Relaxed structures from a DFT study of NH adsorbed on Ir(111) precovered with 5.8 NH per nm²

They can include metastable forms and reference structures, such as a clean host or a free molecule. Learned potentials proposed many of the starting structures, and made any amorphous part.

A slab (H7Ir96N7), relaxed in rev-vdW-DF2 with the first 64 atoms held:
110
Lattice="10.9144 0 0 -5.4572 9.4522 0 0 0 27.5" pbc="T T F"
Ir 1.364 0.788 6
Ir 4.093 0.788 6
Ir 6.822 0.788 6
Ir 9.55 0.788 6
Ir 0 3.151 6
Ir 2.729 3.151 6
Ir 5.457 3.151 6
Ir 8.186 3.151 6
Ir -1.364 5.514 6
Ir 1.364 5.514 6
Ir 4.093 5.514 6
Ir 6.822 5.514 6
Ir -2.729 7.877 6
Ir 0 7.877 6
Ir 2.729 7.877 6
Ir 5.457 7.877 6
Ir 0 0 8.228
Ir 2.729 0 8.228
Ir 5.457 0 8.228
Ir 8.186 0 8.228
Ir -1.364 2.363 8.228
Ir 1.364 2.363 8.228
Ir 4.093 2.363 8.228
Ir 6.822 2.363 8.228
Ir -2.729 4.726 8.228
Ir 0 4.726 8.228
Ir 2.729 4.726 8.228
Ir 5.457 4.726 8.228
Ir -4.093 7.089 8.228
Ir -1.364 7.089 8.228
Ir 1.364 7.089 8.228
Ir 4.093 7.089 8.228
Ir 0 1.575 10.456
Ir 2.729 1.575 10.456
Ir 5.457 1.575 10.456
Ir 8.186 1.575 10.456
Ir -1.364 3.938 10.456
Ir 1.364 3.938 10.456
Ir 4.093 3.938 10.456
Ir 6.822 3.938 10.456
Ir -2.729 6.301 10.456
Ir 0 6.301 10.456
Ir 2.729 6.301 10.456
Ir 5.457 6.301 10.456
Ir -4.093 8.665 10.456
Ir -1.364 8.665 10.456
Ir 1.364 8.665 10.456
Ir 4.093 8.665 10.456
Ir 1.364 0.788 12.684
Ir 4.093 0.788 12.684
Ir 6.822 0.788 12.684
Ir 9.55 0.788 12.684
Ir 0 3.151 12.684
Ir 2.729 3.151 12.684
Ir 5.457 3.151 12.684
Ir 8.186 3.151 12.684
Ir -1.364 5.514 12.684
Ir 1.364 5.514 12.684
Ir 4.093 5.514 12.684
Ir 6.822 5.514 12.684
Ir -2.729 7.877 12.684
Ir 0 7.877 12.684
Ir 2.729 7.877 12.684
Ir 5.457 7.877 12.684
Ir 0.004 0.006 14.896
Ir 2.733 0.001 14.921
Ir 5.456 0.007 14.895
Ir 1.381 2.363 14.916
Ir 4.101 2.362 14.876
Ir 6.816 2.364 14.907
Ir 9.543 2.352 14.895
Ir -2.718 4.721 14.89
Ir 0.002 4.735 14.897
Ir 2.726 4.72 14.916
Ir 5.447 4.732 14.924
Ir -4.089 7.095 14.882
Ir -1.365 7.078 14.917
Ir 1.37 7.104 14.914
Ir 4.094 7.075 14.918
Ir 2.731 9.434 14.913
Ir 2.752 1.527 17.131
Ir -0.021 1.555 17.111
Ir 8.192 1.566 17.094
Ir -1.378 3.897 17.135
Ir 4.085 3.905 17.121
Ir 6.866 3.953 17.101
Ir -2.716 6.266 17.143
Ir 2.751 6.297 17.137
Ir -1.445 8.617 17.132
Ir 4.119 8.655 17.112
Ir 5.463 1.605 17.233
Ir 1.374 3.894 17.232
Ir -4.066 8.707 17.157
Ir -0.049 6.272 17.251
Ir 5.403 6.253 17.303
Ir 1.416 8.666 17.273
N -0.058 3.067 18.427
N 1.435 5.514 18.429
N 6.881 5.451 18.443
N -0.086 7.906 18.424
N 5.474 7.95 18.429
N 6.902 0.858 18.457
N 4.03 2.38 18.454
H -0.098 7.904 19.449
H 6.928 0.882 19.482
H 4.018 2.378 19.478
H -0.061 3.066 19.451
H 6.912 5.427 19.466
H 1.429 5.515 19.454
H 5.457 7.986 19.452

A slab (H7Ir96N7), relaxed in rev-vdW-DF2 with the first 64 atoms held:
110
Lattice="10.9144 0 0 -5.4572 9.4522 0 0 0 27.5" pbc="T T F"
Ir 1.364 0.788 6
Ir 4.093 0.788 6
Ir 6.822 0.788 6
Ir 9.55 0.788 6
Ir 0 3.151 6
Ir 2.729 3.151 6
Ir 5.457 3.151 6
Ir 8.186 3.151 6
Ir -1.364 5.514 6
Ir 1.364 5.514 6
Ir 4.093 5.514 6
Ir 6.822 5.514 6
Ir -2.729 7.877 6
Ir 0 7.877 6
Ir 2.729 7.877 6
Ir 5.457 7.877 6
Ir 0 0 8.228
Ir 2.729 0 8.228
Ir 5.457 0 8.228
Ir 8.186 0 8.228
Ir -1.364 2.363 8.228
Ir 1.364 2.363 8.228
Ir 4.093 2.363 8.228
Ir 6.822 2.363 8.228
Ir -2.729 4.726 8.228
Ir 0 4.726 8.228
Ir 2.729 4.726 8.228
Ir 5.457 4.726 8.228
Ir -4.093 7.089 8.228
Ir -1.364 7.089 8.228
Ir 1.364 7.089 8.228
Ir 4.093 7.089 8.228
Ir 0 1.575 10.456
Ir 2.729 1.575 10.456
Ir 5.457 1.575 10.456
Ir 8.186 1.575 10.456
Ir -1.364 3.938 10.456
Ir 1.364 3.938 10.456
Ir 4.093 3.938 10.456
Ir 6.822 3.938 10.456
Ir -2.729 6.301 10.456
Ir 0 6.301 10.456
Ir 2.729 6.301 10.456
Ir 5.457 6.301 10.456
Ir -4.093 8.665 10.456
Ir -1.364 8.665 10.456
Ir 1.364 8.665 10.456
Ir 4.093 8.665 10.456
Ir 1.364 0.788 12.684
Ir 4.093 0.788 12.684
Ir 6.822 0.788 12.684
Ir 9.55 0.788 12.684
Ir 0 3.151 12.684
Ir 2.729 3.151 12.684
Ir 5.457 3.151 12.684
Ir 8.186 3.151 12.684
Ir -1.364 5.514 12.684
Ir 1.364 5.514 12.684
Ir 4.093 5.514 12.684
Ir 6.822 5.514 12.684
Ir -2.729 7.877 12.684
Ir 0 7.877 12.684
Ir 2.729 7.877 12.684
Ir 5.457 7.877 12.684
Ir 5.467 0.005 14.921
Ir 8.183 0.011 14.899
Ir -1.351 2.356 14.887
Ir 1.383 2.363 14.916
Ir 4.08 2.358 14.911
Ir 6.813 2.363 14.928
Ir -0.005 4.718 14.904
Ir 2.741 4.733 14.918
Ir 5.46 4.723 14.909
Ir 8.182 4.726 14.909
Ir -4.088 7.102 14.902
Ir -1.357 7.086 14.897
Ir 1.36 7.091 14.878
Ir 4.095 7.073 14.915
Ir -2.72 9.444 14.879
Ir 5.452 9.444 14.887
Ir 0.011 1.557 17.102
Ir 8.243 1.559 17.122
Ir -1.309 3.9 17.118
Ir 1.371 3.944 17.106
Ir 4.075 3.937 17.15
Ir -2.675 6.389 17.146
Ir 5.487 6.352 17.136
Ir -1.308 8.576 17.139
Ir -4.115 8.666 17.125
Ir 1.397 8.672 17.137
Ir 4.092 8.664 17.105
Ir 5.494 1.508 17.239
Ir -0.05 6.286 17.159
Ir 2.701 1.6 17.277
Ir 6.869 3.957 17.343
Ir 2.805 6.262 17.29
N 1.272 0.745 18.441
N 4.102 0.656 18.421
N 5.382 3.139 18.437
N 1.304 5.474 18.419
N 6.874 5.681 18.436
N 2.766 7.942 18.435
N 8.351 3.076 18.454
H 4.116 0.64 19.446
H 1.283 5.447 19.442
H 1.236 0.744 19.465
H 5.355 3.118 19.463
H 8.38 3.059 19.478
H 6.877 5.707 19.46
H 2.783 7.978 19.458

A slab (H7Ir96N7), relaxed in rev-vdW-DF2 with the first 64 atoms held:
110
Lattice="10.9144 0 0 -5.4572 9.4522 0 0 0 27.5" pbc="T T F"
Ir 1.364 0.788 6
Ir 4.093 0.788 6
Ir 6.822 0.788 6
Ir 9.55 0.788 6
Ir 0 3.151 6
Ir 2.729 3.151 6
Ir 5.457 3.151 6
Ir 8.186 3.151 6
Ir -1.364 5.514 6
Ir 1.364 5.514 6
Ir 4.093 5.514 6
Ir 6.822 5.514 6
Ir -2.729 7.877 6
Ir 0 7.877 6
Ir 2.729 7.877 6
Ir 5.457 7.877 6
Ir 0 0 8.228
Ir 2.729 0 8.228
Ir 5.457 0 8.228
Ir 8.186 0 8.228
Ir -1.364 2.363 8.228
Ir 1.364 2.363 8.228
Ir 4.093 2.363 8.228
Ir 6.822 2.363 8.228
Ir -2.729 4.726 8.228
Ir 0 4.726 8.228
Ir 2.729 4.726 8.228
Ir 5.457 4.726 8.228
Ir -4.093 7.089 8.228
Ir -1.364 7.089 8.228
Ir 1.364 7.089 8.228
Ir 4.093 7.089 8.228
Ir 0 1.575 10.456
Ir 2.729 1.575 10.456
Ir 5.457 1.575 10.456
Ir 8.186 1.575 10.456
Ir -1.364 3.938 10.456
Ir 1.364 3.938 10.456
Ir 4.093 3.938 10.456
Ir 6.822 3.938 10.456
Ir -2.729 6.301 10.456
Ir 0 6.301 10.456
Ir 2.729 6.301 10.456
Ir 5.457 6.301 10.456
Ir -4.093 8.665 10.456
Ir -1.364 8.665 10.456
Ir 1.364 8.665 10.456
Ir 4.093 8.665 10.456
Ir 1.364 0.788 12.684
Ir 4.093 0.788 12.684
Ir 6.822 0.788 12.684
Ir 9.55 0.788 12.684
Ir 0 3.151 12.684
Ir 2.729 3.151 12.684
Ir 5.457 3.151 12.684
Ir 8.186 3.151 12.684
Ir -1.364 5.514 12.684
Ir 1.364 5.514 12.684
Ir 4.093 5.514 12.684
Ir 6.822 5.514 12.684
Ir -2.729 7.877 12.684
Ir 0 7.877 12.684
Ir 2.729 7.877 12.684
Ir 5.457 7.877 12.684
Ir 5.465 0 14.924
Ir 8.185 0.011 14.89
Ir -1.348 2.357 14.89
Ir 1.38 2.371 14.916
Ir 4.089 2.357 14.875
Ir 6.814 2.37 14.919
Ir -2.727 4.736 14.896
Ir -0.005 4.726 14.906
Ir 2.745 4.729 14.918
Ir 5.459 4.717 14.914
Ir -4.088 7.099 14.913
Ir -1.364 7.075 14.893
Ir 1.361 7.085 14.897
Ir 4.092 7.075 14.926
Ir 5.459 9.444 14.882
Ir -2.708 9.451 14.917
Ir 5.457 1.542 17.138
Ir 0.022 1.556 17.123
Ir 8.225 1.569 17.121
Ir -1.329 3.872 17.13
Ir 4.112 3.909 17.122
Ir 1.344 3.957 17.093
Ir 5.478 6.303 17.114
Ir -1.301 8.63 17.095
Ir -4.13 8.687 17.111
Ir 1.393 8.736 17.149
Ir 4.097 8.669 17.11
Ir 2.743 1.573 17.248
Ir -2.718 6.341 17.246
Ir -0.025 6.277 17.249
Ir 6.829 3.919 17.259
Ir 2.804 6.273 17.294
N 1.323 0.75 18.449
N 8.264 3.082 18.439
N 2.756 7.965 18.429
N 4.163 2.39 18.453
N 1.374 5.429 18.459
N 6.769 5.557 18.461
N -1.35 7.179 18.49
H 1.289 0.749 19.472
H 4.183 2.394 19.477
H 8.271 3.065 19.463
H 1.359 5.399 19.483
H 6.756 5.57 19.485
H -1.347 7.197 19.515
H 2.785 8 19.452

A slab (H7Ir96N7), relaxed in rev-vdW-DF2 with the first 64 atoms held:
110
Lattice="10.9144 0 0 -5.4572 9.4522 0 0 0 27.5" pbc="T T F"
Ir 1.364 0.788 6
Ir 4.093 0.788 6
Ir 6.822 0.788 6
Ir 9.55 0.788 6
Ir 0 3.151 6
Ir 2.729 3.151 6
Ir 5.457 3.151 6
Ir 8.186 3.151 6
Ir -1.364 5.514 6
Ir 1.364 5.514 6
Ir 4.093 5.514 6
Ir 6.822 5.514 6
Ir -2.729 7.877 6
Ir 0 7.877 6
Ir 2.729 7.877 6
Ir 5.457 7.877 6
Ir 0 0 8.228
Ir 2.729 0 8.228
Ir 5.457 0 8.228
Ir 8.186 0 8.228
Ir -1.364 2.363 8.228
Ir 1.364 2.363 8.228
Ir 4.093 2.363 8.228
Ir 6.822 2.363 8.228
Ir -2.729 4.726 8.228
Ir 0 4.726 8.228
Ir 2.729 4.726 8.228
Ir 5.457 4.726 8.228
Ir -4.093 7.089 8.228
Ir -1.364 7.089 8.228
Ir 1.364 7.089 8.228
Ir 4.093 7.089 8.228
Ir 0 1.575 10.456
Ir 2.729 1.575 10.456
Ir 5.457 1.575 10.456
Ir 8.186 1.575 10.456
Ir -1.364 3.938 10.456
Ir 1.364 3.938 10.456
Ir 4.093 3.938 10.456
Ir 6.822 3.938 10.456
Ir -2.729 6.301 10.456
Ir 0 6.301 10.456
Ir 2.729 6.301 10.456
Ir 5.457 6.301 10.456
Ir -4.093 8.665 10.456
Ir -1.364 8.665 10.456
Ir 1.364 8.665 10.456
Ir 4.093 8.665 10.456
Ir 1.364 0.788 12.684
Ir 4.093 0.788 12.684
Ir 6.822 0.788 12.684
Ir 9.55 0.788 12.684
Ir 0 3.151 12.684
Ir 2.729 3.151 12.684
Ir 5.457 3.151 12.684
Ir 8.186 3.151 12.684
Ir -1.364 5.514 12.684
Ir 1.364 5.514 12.684
Ir 4.093 5.514 12.684
Ir 6.822 5.514 12.684
Ir -2.729 7.877 12.684
Ir 0 7.877 12.684
Ir 2.729 7.877 12.684
Ir 5.457 7.877 12.684
Ir 5.46 0.01 14.895
Ir -1.35 2.353 14.904
Ir 1.373 2.365 14.911
Ir 4.088 2.357 14.869
Ir 6.824 2.364 14.915
Ir -2.724 4.726 14.877
Ir -0.007 4.731 14.909
Ir 2.744 4.722 14.894
Ir 5.467 4.726 14.929
Ir -4.091 7.104 14.91
Ir -1.367 7.076 14.914
Ir 1.369 7.093 14.886
Ir 4.097 7.076 14.927
Ir -2.728 9.445 14.938
Ir 2.731 9.445 14.897
Ir 5.453 9.451 14.879
Ir 8.222 1.497 17.139
Ir 0.021 1.581 17.124
Ir 5.45 1.574 17.115
Ir -1.333 3.887 17.133
Ir 4.096 3.912 17.115
Ir 1.344 3.961 17.096
Ir 2.731 6.278 17.142
Ir -1.337 8.608 17.099
Ir 4.011 8.657 17.145
Ir 2.762 1.584 17.215
Ir 6.84 3.897 17.23
Ir 5.395 6.242 17.243
Ir -2.715 6.305 17.158
Ir 1.401 8.714 17.162
Ir -0.061 6.245 17.308
Ir -4.05 8.666 17.272
N 4.162 2.395 18.448
N 8.263 3.049 18.415
N 1.424 5.453 18.446
N 6.859 5.513 18.432
N 0.027 7.946 18.426
N 5.366 7.889 18.405
N 1.349 0.855 18.45
H 8.26 3.051 19.439
H 5.345 7.888 19.43
H 0.014 7.973 19.45
H 1.351 0.876 19.475
H 4.165 2.399 19.473
H 1.438 5.422 19.469
H 6.855 5.505 19.457

A slab (H7Ir96N7), relaxed in rev-vdW-DF2 with the first 64 atoms held:
110
Lattice="10.9144 0 0 -5.4572 9.4522 0 0 0 27.5" pbc="T T F"
Ir 1.364 0.788 6
Ir 4.093 0.788 6
Ir 6.822 0.788 6
Ir 9.55 0.788 6
Ir 0 3.151 6
Ir 2.729 3.151 6
Ir 5.457 3.151 6
Ir 8.186 3.151 6
Ir -1.364 5.514 6
Ir 1.364 5.514 6
Ir 4.093 5.514 6
Ir 6.822 5.514 6
Ir -2.729 7.877 6
Ir 0 7.877 6
Ir 2.729 7.877 6
Ir 5.457 7.877 6
Ir 0 0 8.228
Ir 2.729 0 8.228
Ir 5.457 0 8.228
Ir 8.186 0 8.228
Ir -1.364 2.363 8.228
Ir 1.364 2.363 8.228
Ir 4.093 2.363 8.228
Ir 6.822 2.363 8.228
Ir -2.729 4.726 8.228
Ir 0 4.726 8.228
Ir 2.729 4.726 8.228
Ir 5.457 4.726 8.228
Ir -4.093 7.089 8.228
Ir -1.364 7.089 8.228
Ir 1.364 7.089 8.228
Ir 4.093 7.089 8.228
Ir 0 1.575 10.456
Ir 2.729 1.575 10.456
Ir 5.457 1.575 10.456
Ir 8.186 1.575 10.456
Ir -1.364 3.938 10.456
Ir 1.364 3.938 10.456
Ir 4.093 3.938 10.456
Ir 6.822 3.938 10.456
Ir -2.729 6.301 10.456
Ir 0 6.301 10.456
Ir 2.729 6.301 10.456
Ir 5.457 6.301 10.456
Ir -4.093 8.665 10.456
Ir -1.364 8.665 10.456
Ir 1.364 8.665 10.456
Ir 4.093 8.665 10.456
Ir 1.364 0.788 12.684
Ir 4.093 0.788 12.684
Ir 6.822 0.788 12.684
Ir 9.55 0.788 12.684
Ir 0 3.151 12.684
Ir 2.729 3.151 12.684
Ir 5.457 3.151 12.684
Ir 8.186 3.151 12.684
Ir -1.364 5.514 12.684
Ir 1.364 5.514 12.684
Ir 4.093 5.514 12.684
Ir 6.822 5.514 12.684
Ir -2.729 7.877 12.684
Ir 0 7.877 12.684
Ir 2.729 7.877 12.684
Ir 5.457 7.877 12.684
Ir 0.019 0.005 14.917
Ir 2.724 0.002 14.91
Ir 5.467 0.003 14.94
Ir 1.374 2.36 14.884
Ir 4.103 2.358 14.881
Ir 6.819 2.367 14.91
Ir 9.543 2.36 14.925
Ir -2.716 4.732 14.889
Ir -0.001 4.721 14.907
Ir 2.735 4.718 14.922
Ir 5.461 4.725 14.928
Ir -4.09 7.083 14.904
Ir -1.362 7.08 14.905
Ir 1.368 7.101 14.868
Ir 4.087 7.073 14.882
Ir 2.74 9.44 14.9
Ir 8.189 1.519 17.1
Ir 0.009 1.581 17.143
Ir 2.754 1.593 17.117
Ir 1.363 3.925 17.116
Ir 4.102 3.973 17.146
Ir 6.847 3.981 17.088
Ir 0.054 6.331 17.093
Ir -1.398 8.642 17.076
Ir 4.152 8.67 17.102
Ir 5.462 1.589 17.238
Ir 2.728 6.266 17.153
Ir 5.398 6.269 17.163
Ir 1.392 8.646 17.249
Ir -1.359 3.927 17.253
Ir -2.692 6.276 17.251
Ir -4.087 8.733 17.309
N 4.038 2.421 18.437
N 5.392 7.832 18.441
N 6.881 0.816 18.469
N 0.071 3.125 18.452
N 8.119 4.67 18.487
N 1.382 7.007 18.456
N -2.644 7.905 18.468
H 6.894 0.815 19.493
H 4.024 2.439 19.461
H 0.081 3.114 19.476
H 8.102 4.666 19.512
H 1.386 6.983 19.48
H -2.615 7.91 19.493
H 5.351 7.851 19.463

A slab (H6Ir96N6), relaxed in rev-vdW-DF2 with the first 64 atoms held:
108
Lattice="10.9144 0 0 -5.4572 9.4522 0 0 0 27.5" pbc="T T F"
Ir 1.364 0.788 6
Ir 4.093 0.788 6
Ir 6.822 0.788 6
Ir 9.55 0.788 6
Ir 0 3.151 6
Ir 2.729 3.151 6
Ir 5.457 3.151 6
Ir 8.186 3.151 6
Ir -1.364 5.514 6
Ir 1.364 5.514 6
Ir 4.093 5.514 6
Ir 6.822 5.514 6
Ir -2.729 7.877 6
Ir 0 7.877 6
Ir 2.729 7.877 6
Ir 5.457 7.877 6
Ir 0 0 8.228
Ir 2.729 0 8.228
Ir 5.457 0 8.228
Ir 8.186 0 8.228
Ir -1.364 2.363 8.228
Ir 1.364 2.363 8.228
Ir 4.093 2.363 8.228
Ir 6.822 2.363 8.228
Ir -2.729 4.726 8.228
Ir 0 4.726 8.228
Ir 2.729 4.726 8.228
Ir 5.457 4.726 8.228
Ir -4.093 7.089 8.228
Ir -1.364 7.089 8.228
Ir 1.364 7.089 8.228
Ir 4.093 7.089 8.228
Ir 0 1.575 10.456
Ir 2.729 1.575 10.456
Ir 5.457 1.575 10.456
Ir 8.186 1.575 10.456
Ir -1.364 3.938 10.456
Ir 1.364 3.938 10.456
Ir 4.093 3.938 10.456
Ir 6.822 3.938 10.456
Ir -2.729 6.301 10.456
Ir 0 6.301 10.456
Ir 2.729 6.301 10.456
Ir 5.457 6.301 10.456
Ir -4.093 8.665 10.456
Ir -1.364 8.665 10.456
Ir 1.364 8.665 10.456
Ir 4.093 8.665 10.456
Ir 1.364 0.788 12.684
Ir 4.093 0.788 12.684
Ir 6.822 0.788 12.684
Ir 9.55 0.788 12.684
Ir 0 3.151 12.684
Ir 2.729 3.151 12.684
Ir 5.457 3.151 12.684
Ir 8.186 3.151 12.684
Ir -1.364 5.514 12.684
Ir 1.364 5.514 12.684
Ir 4.093 5.514 12.684
Ir 6.822 5.514 12.684
Ir -2.729 7.877 12.684
Ir 0 7.877 12.684
Ir 2.729 7.877 12.684
Ir 5.457 7.877 12.684
Ir -1.353 2.355 14.901
Ir 1.365 2.368 14.897
Ir 4.089 2.356 14.888
Ir 6.83 2.37 14.913
Ir -2.72 4.728 14.884
Ir -0.008 4.73 14.919
Ir 2.731 4.73 14.88
Ir 5.472 4.733 14.924
Ir -4.091 7.102 14.909
Ir -1.368 7.076 14.928
Ir 1.366 7.09 14.882
Ir 4.096 7.079 14.927
Ir -2.732 9.436 14.921
Ir 0.003 9.444 14.883
Ir 2.731 9.446 14.898
Ir 5.452 9.45 14.883
Ir 8.212 1.5 17.135
Ir 0.029 1.589 17.134
Ir 2.774 1.592 17.131
Ir 5.411 1.582 17.063
Ir -1.338 3.886 17.134
Ir 1.368 3.936 17.115
Ir 4.088 3.878 17.069
Ir 2.733 6.269 17.137
Ir -1.348 8.647 17.121
Ir 4.009 8.662 17.145
Ir 5.397 6.235 17.242
Ir -2.719 6.295 17.153
Ir 1.394 8.722 17.161
Ir 6.788 3.872 17.264
Ir -0.063 6.246 17.302
Ir -4.039 8.665 17.269
N 1.412 0.882 18.424
N 8.249 3.046 18.414
N 1.427 5.45 18.439
N 6.856 5.509 18.435
N 5.366 7.896 18.4
N 0.022 7.952 18.42
H 1.418 0.914 19.448
H 8.254 3.036 19.438
H 5.339 7.901 19.425
H 0.012 7.988 19.443
H 1.456 5.414 19.462
H 6.847 5.515 19.46
